Relaxed structures: P63/mcm Hf5Si3(10-11) on I41md NbP(101)

2 cells of Hf5Si3(10-11) on 7 of NbP(101), with [1-210] along [1-3-1]; the film is strained by +2.9% and −1.5% in the plane and −0.4% along its normal. The learned potential PET-MAD placed the film on the substrate, for up to three pairs of terminations. DFT then relaxed up to 6 Å on each side of the interface, with the rest of the substrate held and the rest of the film rigid, and the same atoms of each slab alone.

The interface (60 Hf, 56 Nb, 56 P and 36 Si atoms), relaxed in r2SCAN+rVV10:
208
Lattice="-5.0015 -5.9381 0 13.3372 -11.8763 0 0 0 38.4" pbc="T T F"
P 6.657 -16.047 6.561
P 1.655 -10.108 6.561
P 4.99 -10.108 6.561
P 8.324 -10.108 6.561
P -3.346 -4.17 6.561
P -0.012 -4.17 6.561
P 3.323 -4.17 6.561
Nb 5.005 -12.183 7.765
Nb 8.339 -12.183 7.765
Nb 11.673 -12.183 7.765
Nb -3.331 -6.245 7.765
Nb 0.003 -6.245 7.765
Nb 3.337 -6.245 7.765
Nb 6.672 -6.245 7.765
Nb 8.336 -15.514 8.41
Nb 0 -9.576 8.41
Nb 3.334 -9.576 8.41
Nb 6.669 -9.576 8.41
Nb 10.003 -9.576 8.41
Nb -1.667 -3.638 8.41
Nb 1.667 -3.638 8.41
P 6.67 -13.645 8.913
P 10.004 -13.645 8.913
P -1.666 -7.706 8.913
P 1.669 -7.706 8.913
P 5.003 -7.706 8.913
P 8.337 -7.706 8.913
P 0.002 -1.768 8.913
P 1.666 -10.895 9.797
P 5 -10.895 9.797
P 8.335 -10.895 9.797
P 11.669 -10.895 9.797
P -3.335 -4.957 9.797
P -0.001 -4.957 9.797
P 3.333 -4.957 9.797
Nb 5.003 -13.214 10.827
Nb 8.337 -13.214 10.827
Nb 11.671 -13.214 10.827
Nb -3.333 -7.276 10.827
Nb 0.001 -7.276 10.827
Nb 3.336 -7.276 10.827
Nb 6.67 -7.276 10.827
Nb 8.338 -16.403 11.639
Nb 3.336 -10.465 11.639
Nb 6.67 -10.465 11.639
Nb 10.005 -10.465 11.639
Nb -1.665 -4.527 11.639
Nb 1.669 -4.527 11.639
Nb 5.003 -4.527 11.639
P 6.669 -14.581 12.164
P 10.003 -14.581 12.164
P -1.667 -8.643 12.164
P 1.667 -8.643 12.164
P 5.002 -8.643 12.164
P 8.336 -8.643 12.164
P 0 -2.705 12.164
P 1.667 -11.846 12.964
P 5.001 -11.846 12.964
P 8.336 -11.846 12.964
P 11.67 -11.846 12.964
P -3.334 -5.908 12.964
P 0 -5.908 12.964
P 3.334 -5.908 12.964
Nb 8.339 -14.163 13.998
Nb 5.017 -14.112 14.049
Nb -0.019 -8.21 14.031
Nb 3.339 -8.213 14.029
Nb 6.64 -8.196 14.017
Nb -1.64 -2.275 14.043
Nb 1.664 -2.277 14.056
Nb 8.36 -17.329 14.814
Nb 9.996 -11.425 14.824
Nb -1.673 -5.469 14.831
Nb 1.66 -5.463 14.834
Nb 3.337 -11.436 14.852
Nb 6.681 -11.395 14.869
Nb 4.99 -5.489 14.854
P 6.679 -15.518 15.325
P 1.658 -9.576 15.323
P 8.326 -9.51 15.252
P 10.028 -15.505 15.382
P 5.008 -9.59 15.383
P 0.029 -3.651 15.457
P 3.309 -3.638 15.459
P 8.294 -12.896 16.111
P 11.819 -12.799 16.146
P -3.395 -6.868 16.184
P -0.02 -6.853 16.159
P 3.293 -6.857 16.153
P 6.649 -6.944 16.203
P 5.034 -12.716 16.27
Nb 9.986 -9.088 17.108
Nb 8.297 -15.046 17.232
Nb 3.34 -9.172 17.177
P 8.276 -10.837 17.309
Nb 0.034 -9.164 17.263
Nb -1.653 -3.176 17.254
Nb 1.645 -3.167 17.448
Nb 6.555 -9.159 17.475
Nb 10.102 -12.366 17.755
Nb 1.643 -6.43 17.942
Nb -1.753 -6.275 17.884
P 1.728 -10.767 18.024
Nb 4.922 -6.603 17.987
Nb 3.313 -12.64 18.115
Nb 0.011 -0.37 18.135
Nb 6.779 -12.449 18.233
P 11.54 -10.407 18.428
P -3.371 -4.425 18.552
P 4.832 -10.763 18.656
P 3.376 -4.68 18.709
P -0.083 -4.649 18.811
Si 2.05 -8.557 19.451
Hf 8.963 -10.238 19.735
Hf 9.538 -14.072 19.886
Hf -0.407 -7.512 19.921
Si 11.489 -12.153 19.981
Si -3.13 -7.273 19.964
Hf 0.596 -10.855 20.168
Si 6.345 -10.212 20.221
Hf 6.777 -15.186 20.681
Hf 6.972 -7.717 20.779
Hf 2.722 -6.258 20.803
Hf -2.088 -4.808 20.757
Hf 4.785 -12.394 20.889
Si 7.571 -12.526 20.983
Hf 0.694 -3.45 21.042
Hf 4.129 -9.08 21.485
Si 3.615 -3.798 21.512
Si -1.695 -2.289 21.784
Hf 0.108 -0.174 21.771
Si 2.583 -11.274 21.956
Hf 1.052 -8.671 22.029
Hf 10.018 -11.717 22.088
Si 9.34 -8.935 22.113
Si 0.178 -6.007 22.146
Hf -2.023 -7.44 22.721
Hf 9.267 -14.799 22.832
Hf 7.185 -10.407 22.809
Hf 5.13 -5.884 22.918
Si 7.066 -16.213 23.367
Hf 6.294 -13.405 23.362
Si 2.977 -7.346 23.396
Hf 2.053 -4.559 23.468
Si 4.741 -11.045 23.662
Hf -1.126 -4.299 23.83
Si 0.622 -2.16 23.756
Hf 8.072 -7.281 23.878
Hf 11.45 -12.872 24.188
Hf 2.271 -9.883 24.22
Si -0.515 -9.452 24.224
Si 8.694 -12.461 24.327
Hf 5.174 -8.589 24.841
Hf 9.748 -10.042 24.873
Hf 0.578 -7.075 24.874
Hf -4.007 -5.615 24.868
Si 10.371 -15.07 25.482
Si 6.203 -6.163 25.482
Hf 7.621 -14.651 25.592
Hf 3.453 -5.744 25.592
Si 5.068 -13.516 25.945
Hf 6.854 -11.396 25.945
Si 0.9 -4.609 25.945
Hf 2.686 -2.489 25.945
Hf 3.611 -11.08 26.299
Hf -0.557 -2.173 26.299
Si 11.983 -11.311 26.409
Si 2.814 -8.342 26.409
Hf 9.839 -12.785 27.027
Hf 0.67 -9.815 27.027
Hf 7.705 -8.196 27.011
Hf -1.464 -5.227 27.011
Si 5.569 -9.658 27.619
Si -3.6 -6.689 27.619
Hf 8.969 -15.859 27.7
Hf 4.801 -6.952 27.7
Hf 10.644 -9.577 27.971
Hf 1.474 -6.608 27.971
Si 7.468 -13.455 28.125
Si 3.3 -4.548 28.125
Hf 4.964 -12.257 28.451
Si 2.188 -11.856 28.53
Hf 0.796 -3.35 28.451
Si -1.98 -2.949 28.53
Hf 7.808 -10.903 28.979
Hf -1.361 -7.934 28.979
Hf 12.385 -12.409 29.113
Hf 3.216 -9.439 29.113
Si 8.847 -8.526 29.662
Si -0.322 -5.557 29.662
Hf 6.083 -8.131 29.967
Hf -3.086 -5.162 29.967
Si 7.679 -15.795 30.102
Hf 9.492 -13.722 30.119
Si 3.511 -6.888 30.102
Hf 5.325 -4.815 30.119
Hf 6.205 -13.568 30.743
Si 5.627 -10.785 30.742
Hf 2.038 -4.661 30.743
Si 1.46 -1.878 30.742
Hf 10.279 -10.71 30.857
Hf 1.11 -7.741 30.857
Hf 3.253 -12.151 31.03
Hf -0.915 -3.243 31.03
Si 8.129 -11.981 31.624
Si -1.041 -9.012 31.624
Hf 7.833 -9.367 31.93
Hf -1.336 -6.398 31.93

The strained slab of P63/mcm Hf5Si3(10-11) alone (60 Hf and 36 Si atoms), relaxed in r2SCAN+rVV10:
96
Lattice="-5.0015 -5.9381 0 13.3372 -11.8763 0 0 0 25.6" pbc="T T F"
Si 11.279 -11.525 6.574
Si 2.109 -8.556 6.574
Hf 9.935 -13.751 6.949
Hf 0.766 -10.781 6.949
Hf 8.765 -10.491 6.944
Hf -0.404 -7.522 6.944
Si 6.148 -10.104 7.178
Si -3.021 -7.135 7.178
Hf 6.8 -15.236 7.874
Hf 2.632 -6.328 7.875
Hf 7.075 -7.822 8.04
Hf -2.094 -4.854 8.04
Si 7.784 -12.762 8.196
Hf 4.989 -12.332 8.164
Si 3.616 -3.855 8.196
Hf 0.82 -3.425 8.164
Hf 4.149 -9.083 8.606
Hf -0.018 -0.176 8.607
Si 2.578 -11.268 8.881
Si -1.59 -2.36 8.881
Hf 10.163 -11.714 9.123
Si 9.376 -8.974 9.139
Hf 0.994 -8.745 9.123
Si 0.206 -6.005 9.14
Hf 9.322 -14.783 9.824
Hf 7.267 -10.483 9.806
Hf -1.902 -7.513 9.806
Hf 5.155 -5.876 9.824
Si 7.185 -16.265 10.412
Si 3.017 -7.358 10.413
Hf 6.344 -13.489 10.463
Hf 2.176 -4.582 10.463
Si 4.835 -11.079 10.742
Si 0.667 -2.171 10.742
Hf 8.117 -7.298 10.892
Hf -1.052 -4.328 10.892
Hf 11.516 -12.885 11.254
Si 8.773 -12.492 11.348
Hf 2.346 -9.916 11.254
Si -0.397 -9.523 11.348
Hf 9.819 -10.074 11.916
Hf 5.257 -8.607 11.852
Hf 0.65 -7.105 11.917
Hf -3.912 -5.638 11.852
Si 10.444 -15.098 12.516
Si 6.276 -6.19 12.516
Hf 7.694 -14.678 12.627
Hf 3.526 -5.771 12.627
Si 5.142 -13.543 12.98
Hf 6.927 -11.423 12.98
Si 0.974 -4.636 12.98
Hf 2.759 -2.516 12.98
Hf 3.684 -11.107 13.333
Hf -0.483 -2.2 13.333
Si 12.057 -11.338 13.444
Si 2.888 -8.369 13.444
Hf 7.779 -8.223 14.046
Hf -1.39 -5.254 14.046
Hf 9.913 -12.812 14.062
Hf 0.744 -9.843 14.062
Hf 9.043 -15.886 14.734
Si 5.643 -9.685 14.654
Hf 4.875 -6.979 14.734
Si -3.526 -6.716 14.654
Hf 10.717 -9.604 15.005
Hf 1.548 -6.635 15.005
Si 7.542 -13.482 15.159
Si 3.374 -4.575 15.159
Hf 5.037 -12.284 15.486
Hf 0.87 -3.377 15.486
Si 2.262 -11.883 15.564
Si -1.906 -2.976 15.564
Hf 7.882 -10.93 16.014
Hf -1.288 -7.961 16.014
Hf 12.459 -12.436 16.147
Hf 3.289 -9.466 16.147
Si 8.921 -8.553 16.697
Si -0.248 -5.584 16.697
Hf 6.157 -8.158 17.002
Hf -3.013 -5.189 17.002
Si 7.753 -15.822 17.137
Si 3.585 -6.915 17.137
Hf 9.566 -13.749 17.153
Hf 5.398 -4.842 17.153
Hf 6.279 -13.595 17.778
Si 5.701 -10.812 17.777
Hf 2.111 -4.688 17.778
Si 1.533 -1.905 17.777
Hf 10.352 -10.737 17.891
Hf 1.183 -7.768 17.891
Hf 3.327 -12.178 18.065
Hf -0.841 -3.27 18.065
Si 8.202 -12.008 18.659
Si -0.967 -9.039 18.659
Hf 7.907 -9.394 18.964
Hf -1.262 -6.425 18.964

The interface (60 Hf, 56 Nb, 56 P and 36 Si atoms), relaxed in r2SCAN+rVV10:
208
Lattice="-5.0015 -5.9381 0 13.3372 -11.8763 0 0 0 38.4" pbc="T T F"
Nb 5.001 -12.03 6.833
Nb 8.335 -12.03 6.833
Nb 11.67 -12.03 6.833
Nb -3.335 -6.092 6.833
Nb 0 -6.092 6.833
Nb 3.334 -6.092 6.833
Nb 6.668 -6.092 6.833
Nb 8.339 -15.541 7.522
Nb 0.003 -9.603 7.522
Nb 3.337 -9.603 7.522
Nb 6.671 -9.603 7.522
Nb 10.006 -9.603 7.522
Nb -1.664 -3.665 7.522
Nb 1.67 -3.665 7.522
P 6.67 -13.633 7.789
P 10.004 -13.633 7.789
P -1.666 -7.694 7.789
P 1.668 -7.694 7.789
P 5.003 -7.694 7.789
P 8.337 -7.694 7.789
P 0.001 -1.756 7.789
P 1.668 -10.839 8.88
P 5.002 -10.839 8.88
P 8.337 -10.839 8.88
P 11.671 -10.839 8.88
P -3.333 -4.901 8.88
P 0.001 -4.901 8.88
P 3.335 -4.901 8.88
Nb 5.003 -13.19 9.783
Nb 8.337 -13.19 9.783
Nb 11.671 -13.19 9.783
Nb -3.333 -7.252 9.783
Nb 0.001 -7.252 9.783
Nb 3.336 -7.252 9.783
Nb 6.67 -7.252 9.783
Nb 8.338 -16.367 10.681
Nb 3.336 -10.429 10.681
Nb 6.67 -10.429 10.681
Nb 10.005 -10.429 10.681
Nb -1.665 -4.49 10.681
Nb 1.669 -4.49 10.681
Nb 5.003 -4.49 10.681
P 6.668 -14.52 11.157
P 10.002 -14.52 11.157
P -1.668 -8.581 11.157
P 1.667 -8.581 11.157
P 5.001 -8.581 11.157
P 8.335 -8.581 11.157
P 0 -2.643 11.157
P 1.667 -11.846 11.968
P 5.001 -11.846 11.968
P 8.336 -11.846 11.968
P 11.67 -11.846 11.968
P -3.334 -5.908 11.968
P 0 -5.908 11.968
P 3.334 -5.908 11.968
Nb 5.001 -14.144 13.033
Nb 8.336 -14.144 13.033
Nb 0 -8.206 13.033
Nb 3.334 -8.206 13.033
Nb 6.669 -8.206 13.033
Nb -1.667 -2.268 13.033
Nb 1.667 -2.268 13.033
Nb 8.35 -17.335 13.83
Nb 3.34 -11.421 13.845
Nb 6.661 -11.403 13.835
Nb 9.993 -11.413 13.832
Nb 4.989 -5.47 13.85
Nb -1.661 -5.467 13.853
Nb 1.666 -5.469 13.854
P 6.661 -15.523 14.387
P 9.996 -15.508 14.387
P 1.664 -9.587 14.351
P 5 -9.575 14.362
P 8.342 -9.587 14.376
P 0.018 -3.645 14.388
P 3.323 -3.637 14.404
P 8.247 -12.8 15.137
P 11.708 -12.788 15.096
P 6.65 -6.868 15.133
P 5.038 -12.792 15.152
P -3.312 -6.851 15.157
P 0.011 -6.84 15.19
P 3.311 -6.812 15.182
Nb 3.331 -9.124 16.192
Nb 6.681 -9.146 16.228
Nb -1.658 -3.213 16.224
Nb 8.319 -15.068 16.277
Nb 0.008 -9.163 16.26
Nb 9.993 -9.114 16.279
Nb 1.656 -3.195 16.305
Nb 9.977 -12.333 16.835
Nb 3.327 -12.405 16.949
Nb 5.05 -6.365 17.006
Nb -1.7 -6.301 17.049
Nb 0.023 -0.399 16.953
Nb 6.661 -12.343 17.117
Nb 1.653 -6.365 17.105
P 1.744 -10.538 17.533
P 4.964 -10.515 17.501
P 11.609 -10.488 17.619
P 8.39 -10.555 17.686
P 3.317 -4.561 17.717
P -3.359 -4.516 17.659
P 0.007 -4.551 17.802
P 11.581 -13.598 18.137
P -0.188 -7.72 18.269
P 3.501 -7.673 18.286
P 8.378 -13.717 18.448
P 6.583 -7.981 18.399
P 1.751 -1.822 18.398
P 5.019 -13.655 18.469
Hf 10.239 -11.787 19.549
Hf 1.692 -8.785 19.456
Hf -1.784 -3.749 19.525
Si -0.06 -0.995 19.45
Hf 2.477 -11.949 19.649
Si 4.448 -9.994 19.6
Hf 8.279 -16.131 19.664
Si 7.586 -11.123 19.777
Si -0.974 -8.693 20.176
Hf 2.64 -4.902 20.305
Hf 8.674 -8.799 20.369
Hf -0.165 -6.102 20.361
Hf 4.843 -7.527 20.485
Hf 6.761 -13.448 20.598
Si 5.434 -4.915 20.95
Si 9.717 -14.162 21.065
Hf -3.009 -7.354 21.252
Si 0.333 -3.642 21.467
Si 4.416 -12.391 21.576
Si 11.107 -10.09 21.571
Hf 12.037 -12.873 21.707
Hf 6.174 -10.276 21.71
Hf 2.94 -9.921 21.81
Si 2.142 -7.242 21.773
Hf 9.059 -11.71 22.362
Hf -2.114 -4.253 22.497
Hf 0.024 -8.691 22.605
Hf 7.033 -7.084 22.573
Hf 8.083 -14.81 23.055
Hf 4.014 -5.774 23.091
Si -4.303 -5.66 23.104
Si 4.836 -8.516 23.165
Si 2.525 -3.402 23.416
Hf 4.925 -14.455 23.495
Si 6.735 -12.364 23.492
Hf 0.814 -5.566 23.523
Hf 0.022 -2.272 23.834
Si 10.564 -13.741 23.903
Hf 4.21 -11.144 23.939
Si 1.454 -10.729 24.027
Hf 11.611 -11.312 24.531
Hf 7.113 -9.865 24.611
Hf 2.489 -8.325 24.603
Hf -2.087 -6.888 24.581
Si 8.111 -7.422 25.177
Si -1.059 -4.453 25.177
Hf 9.529 -15.91 25.288
Hf 5.361 -7.003 25.288
Si 6.976 -14.775 25.641
Hf 8.762 -12.655 25.641
Hf -0.408 -9.686 25.641
Si 2.808 -5.868 25.641
Hf 5.519 -12.339 25.994
Hf 1.351 -3.432 25.994
Si 4.722 -9.601 26.105
Si 0.554 -0.694 26.105
Hf 2.578 -11.075 26.722
Hf 9.613 -9.455 26.706
Hf 0.444 -6.486 26.706
Hf -1.59 -2.167 26.722
Si 7.477 -10.917 27.315
Si -1.692 -7.948 27.315
Hf 6.709 -8.211 27.395
Hf -2.46 -5.242 27.395
Hf 7.55 -16.774 27.666
Hf 3.382 -7.867 27.666
Si 9.376 -14.714 27.82
Si 5.208 -5.807 27.82
Hf 6.872 -13.516 28.147
Hf 2.704 -4.609 28.147
Si 4.096 -13.116 28.225
Si -0.072 -4.208 28.225
Hf 9.716 -12.162 28.674
Hf 0.547 -9.193 28.674
Hf 5.124 -10.699 28.808
Hf 0.956 -1.791 28.808
Si 10.755 -9.785 29.358
Si 1.586 -6.816 29.358
Hf 7.991 -9.39 29.663
Hf -1.178 -6.421 29.663
Hf 2.231 -12.012 29.814
Si 5.419 -8.147 29.797
Si -3.75 -5.178 29.797
Hf -1.937 -3.105 29.814
Hf 8.114 -14.827 30.439
Si 7.535 -12.044 30.437
Hf 3.946 -5.92 30.439
Si 3.368 -3.137 30.437
Hf 12.187 -11.969 30.552
Hf 3.018 -9 30.552
Hf 5.161 -13.41 30.726
Hf 0.994 -4.502 30.726
Si 10.037 -13.24 31.32
Si 0.867 -10.271 31.32
Hf 9.742 -10.626 31.625
Hf 0.572 -7.657 31.625

The interface (60 Hf, 56 Nb, 56 P and 36 Si atoms), relaxed in r2SCAN+rVV10:
208
Lattice="-5.0015 -5.9381 0 13.3372 -11.8763 0 0 0 38.4" pbc="T T F"
P 6.657 -16.047 6.576
P 1.655 -10.108 6.576
P 4.99 -10.108 6.576
P 8.324 -10.108 6.576
P -3.346 -4.17 6.576
P -0.012 -4.17 6.576
P 3.323 -4.17 6.576
Nb 5.005 -12.183 7.781
Nb 8.339 -12.183 7.781
Nb 11.673 -12.183 7.781
Nb -3.331 -6.245 7.781
Nb 0.003 -6.245 7.781
Nb 3.337 -6.245 7.781
Nb 6.672 -6.245 7.781
Nb 8.336 -15.514 8.426
Nb 0 -9.576 8.426
Nb 3.334 -9.576 8.426
Nb 6.669 -9.576 8.426
Nb 10.003 -9.576 8.426
Nb -1.667 -3.638 8.426
Nb 1.667 -3.638 8.426
P 6.67 -13.645 8.929
P 10.004 -13.645 8.929
P -1.666 -7.706 8.929
P 1.669 -7.706 8.929
P 5.003 -7.706 8.929
P 8.337 -7.706 8.929
P 0.002 -1.768 8.929
P 1.666 -10.895 9.813
P 5 -10.895 9.813
P 8.335 -10.895 9.813
P 11.669 -10.895 9.813
P -3.335 -4.957 9.813
P -0.001 -4.957 9.813
P 3.333 -4.957 9.813
Nb 5.003 -13.214 10.843
Nb 8.337 -13.214 10.843
Nb 11.671 -13.214 10.843
Nb -3.333 -7.276 10.843
Nb 0.001 -7.276 10.843
Nb 3.336 -7.276 10.843
Nb 6.67 -7.276 10.843
Nb 8.338 -16.403 11.655
Nb 3.336 -10.465 11.655
Nb 6.67 -10.465 11.655
Nb 10.005 -10.465 11.655
Nb -1.665 -4.527 11.655
Nb 1.669 -4.527 11.655
Nb 5.003 -4.527 11.655
P 6.669 -14.581 12.179
P 10.003 -14.581 12.179
P -1.667 -8.643 12.179
P 1.667 -8.643 12.179
P 5.002 -8.643 12.179
P 8.336 -8.643 12.179
P 0 -2.705 12.179
P 1.667 -11.846 12.979
P 5.001 -11.846 12.979
P 8.336 -11.846 12.979
P 11.67 -11.846 12.979
P -3.334 -5.908 12.979
P 0 -5.908 12.979
P 3.334 -5.908 12.979
Nb 5.011 -14.141 14.019
Nb 3.338 -8.212 14.046
Nb 6.668 -8.189 14.047
Nb 8.324 -14.129 14.051
Nb -0.013 -8.211 14.064
Nb -1.676 -2.263 14.054
Nb 1.665 -2.265 14.075
Nb 3.372 -11.386 14.822
Nb 6.702 -11.38 14.826
Nb 5.019 -5.439 14.829
Nb 8.307 -17.381 14.867
Nb 10.002 -11.404 14.855
Nb -1.699 -5.511 14.866
Nb 1.663 -5.504 14.861
P 9.945 -15.546 15.31
P 8.344 -9.56 15.346
P 0.001 -3.67 15.336
P 6.663 -15.521 15.354
P 1.68 -9.57 15.407
P 5.023 -9.541 15.407
P 3.326 -3.645 15.421
P 5.17 -12.811 16.121
P 3.418 -6.843 16.126
P 6.7 -6.787 16.142
P 8.377 -12.733 16.234
P -0.093 -6.92 16.248
P 11.626 -12.802 16.269
P -3.419 -6.856 16.317
Nb -1.75 -3.272 17.081
Nb 8.306 -15.027 17.179
Nb 9.954 -9.11 17.201
Nb 6.761 -9.042 17.23
Nb 0.045 -9.199 17.29
Nb 3.292 -9.073 17.299
Nb 1.628 -3.251 17.291
Nb 3.509 -12.186 17.747
Nb 1.785 -6.529 17.869
Nb 5.046 -6.499 17.987
Nb 6.74 -12.267 18.081
Nb 9.947 -12.327 18.135
Nb -1.783 -6.484 18.193
P -0.015 -4.832 18.168
Nb -0.12 -0.522 18.208
P 5.088 -10.346 18.334
P 11.615 -10.447 18.418
P 3.414 -4.604 18.544
P -3.445 -4.43 18.575
P 1.695 -10.586 18.804
P 8.34 -10.368 18.822
Hf -1.318 -3.51 19.832
Hf 7.397 -7.009 19.937
Si 1.113 -2.295 19.893
Hf 5.709 -14.344 19.97
Si 4.877 -11.708 20.109
Si 3.045 -7.568 20.1
Hf 1.553 -5.064 20.212
Hf 9.008 -14.362 20.418
Hf 5.403 -8.978 20.455
Si 7.234 -16.544 20.59
Hf 4.805 -5.26 20.683
Hf -3.498 -5.732 20.79
Si 8.235 -9.245 21.095
Si -0.853 -6.044 21.057
Hf 7.301 -11.711 21.376
Hf 2.668 -10.072 21.46
Hf 11.791 -12.973 21.675
Hf -1.85 -8.437 21.744
Hf 4.399 -13.007 22.32
Hf 0.268 -3.827 22.295
Si -2.569 -3.496 22.274
Si 6.563 -6.442 22.372
Si 6.952 -14.097 22.519
Hf 0.978 -7.216 22.633
Hf 10.107 -10.284 22.687
Si 2.752 -5.034 22.69
Hf 4.16 -7.561 22.788
Hf 8.388 -16.461 22.978
Si 5.02 -10.306 22.978
Si 0.872 -1.297 23.112
Hf 9.266 -13.371 23.691
Hf 0.121 -10.38 23.724
Hf 7.143 -8.834 23.654
Hf -1.974 -5.812 23.707
Si 11.438 -11.931 24.338
Si 2.309 -8.964 24.259
Hf 3.126 -11.68 24.414
Hf -1.071 -2.77 24.427
Hf 6.356 -12.011 24.675
Si 0.399 -5.213 24.737
Si 4.501 -14.145 24.778
Hf 2.184 -3.046 24.757
Hf 7.054 -15.249 25.073
Hf 2.93 -6.379 25.078
Si 9.837 -15.679 25.216
Si 5.669 -6.772 25.216
Hf 9.238 -10.667 25.823
Hf 4.62 -9.179 25.801
Hf 0.069 -7.698 25.823
Hf -4.549 -6.21 25.801
Si 8.189 -13.074 26.407
Si 4.022 -4.167 26.407
Hf 10.939 -13.494 26.518
Hf 1.77 -10.525 26.518
Si 4.3 -11.661 26.861
Hf 7.504 -7.871 26.882
Hf -1.665 -4.902 26.882
Si 0.133 -2.753 26.861
Hf 5.754 -14.097 27.208
Hf 1.586 -5.19 27.208
Si 11.574 -10.889 27.333
Si 2.405 -7.92 27.333
Hf 8.723 -15.369 27.933
Hf 6.665 -11.017 27.936
Hf -2.504 -8.048 27.936
Hf 4.556 -6.462 27.933
Hf 9.589 -12.284 28.627
Si 8.801 -9.577 28.589
Hf 0.42 -9.315 28.627
Si -0.368 -6.608 28.589
Si 1.914 -11.743 28.997
Hf 3.726 -9.634 29.017
Si -2.254 -2.836 28.997
Hf -0.442 -0.727 29.017
Hf 4.411 -12.898 29.301
Hf 0.243 -3.991 29.301
Si 7.191 -13.304 29.41
Si 3.023 -4.397 29.41
Hf 6.169 -15.755 30.042
Hf 6.567 -8.303 29.975
Hf 2.001 -6.848 30.042
Hf -2.602 -5.335 29.975
Si 5.58 -10.794 30.656
Si 1.412 -1.887 30.656
Hf 8.296 -11.136 30.943
Hf -0.873 -8.167 30.943
Hf 9.02 -14.407 30.971
Si 10.834 -12.384 31.044
Si 1.665 -9.415 31.044
Hf 4.852 -5.499 30.971
Hf 3.045 -11.76 31.49
Si 8.855 -8.487 31.499
Si -0.314 -5.518 31.499
Hf -1.123 -2.853 31.49
Hf 6.15 -13.169 31.895
Hf 1.982 -4.262 31.895

The strained slab of P63/mcm Hf5Si3(10-11) alone (60 Hf and 36 Si atoms), relaxed in r2SCAN+rVV10:
96
Lattice="-5.0015 -5.9381 0 13.3372 -11.8763 0 0 0 25.6" pbc="T T F"
Hf 2.68 -12.541 6.708
Hf -1.488 -3.634 6.708
Si 5.018 -11.331 7.024
Si 0.85 -2.424 7.024
Hf 5.793 -14.022 7.11
Hf 1.625 -5.115 7.11
Si 7.199 -16.32 7.485
Si 3.031 -7.413 7.485
Hf 8.987 -14.27 7.648
Hf 4.819 -5.363 7.648
Hf 5.554 -8.711 7.663
Hf -3.615 -5.742 7.663
Si 8.263 -8.979 7.955
Si -0.907 -6.01 7.955
Hf 11.864 -12.942 8.544
Hf 2.694 -9.973 8.544
Hf 7.278 -11.477 8.621
Hf -1.891 -8.508 8.621
Si 6.667 -6.486 9.194
Si -2.503 -3.517 9.194
Hf 4.447 -12.806 9.282
Hf 0.279 -3.898 9.282
Si 6.95 -13.983 9.59
Hf 10.128 -10.158 9.58
Hf 0.959 -7.189 9.58
Si 2.782 -5.075 9.59
Hf 8.419 -16.405 9.957
Si 5.047 -10.206 10.025
Hf 4.251 -7.498 9.957
Si 0.879 -1.299 10.024
Hf 9.302 -13.332 10.682
Hf 0.133 -10.363 10.682
Hf 7.187 -8.767 10.674
Hf -1.983 -5.798 10.674
Si 11.451 -11.877 11.271
Si 2.281 -8.908 11.271
Hf 3.106 -11.637 11.393
Hf -1.062 -2.73 11.393
Si 4.541 -14.081 11.738
Hf 6.351 -11.93 11.723
Si 0.373 -5.174 11.738
Hf 2.183 -3.023 11.723
Hf 7.079 -15.211 12.074
Hf 2.911 -6.304 12.074
Si 9.843 -15.629 12.206
Si 5.675 -6.722 12.206
Hf 9.244 -10.617 12.812
Hf 4.626 -9.129 12.79
Hf 0.075 -7.648 12.812
Hf -4.543 -6.16 12.79
Si 8.195 -13.025 13.397
Si 4.028 -4.117 13.397
Hf 10.945 -13.444 13.507
Hf 1.776 -10.475 13.507
Si 4.307 -11.611 13.85
Hf 7.51 -7.822 13.871
Hf -1.659 -4.853 13.871
Si 0.139 -2.704 13.85
Hf 5.76 -14.048 14.197
Hf 1.592 -5.14 14.197
Si 11.58 -10.839 14.322
Si 2.411 -7.87 14.322
Hf 8.73 -15.319 14.922
Hf 6.671 -10.968 14.926
Hf -2.498 -7.998 14.926
Hf 4.562 -6.412 14.922
Hf 9.596 -12.234 15.617
Si 8.807 -9.527 15.578
Hf 0.426 -9.265 15.617
Si -0.362 -6.558 15.578
Si 1.92 -11.693 15.986
Hf 3.732 -9.585 16.007
Si -2.248 -2.786 15.986
Hf -0.436 -0.677 16.007
Hf 4.417 -12.848 16.29
Hf 0.249 -3.941 16.29
Si 7.197 -13.255 16.399
Si 3.029 -4.347 16.399
Hf 6.175 -15.706 17.032
Hf 6.573 -8.254 16.964
Hf 2.007 -6.798 17.032
Hf -2.596 -5.285 16.964
Si 5.586 -10.745 17.645
Si 1.418 -1.837 17.645
Hf 8.302 -11.087 17.932
Hf -0.867 -8.118 17.932
Hf 9.026 -14.357 17.96
Si 10.84 -12.334 18.034
Si 1.671 -9.365 18.034
Hf 4.858 -5.45 17.96
Hf 3.051 -11.71 18.479
Si 8.861 -8.438 18.488
Si -0.308 -5.468 18.488
Hf -1.117 -2.803 18.479
Hf 6.156 -13.119 18.884
Hf 1.988 -4.212 18.884
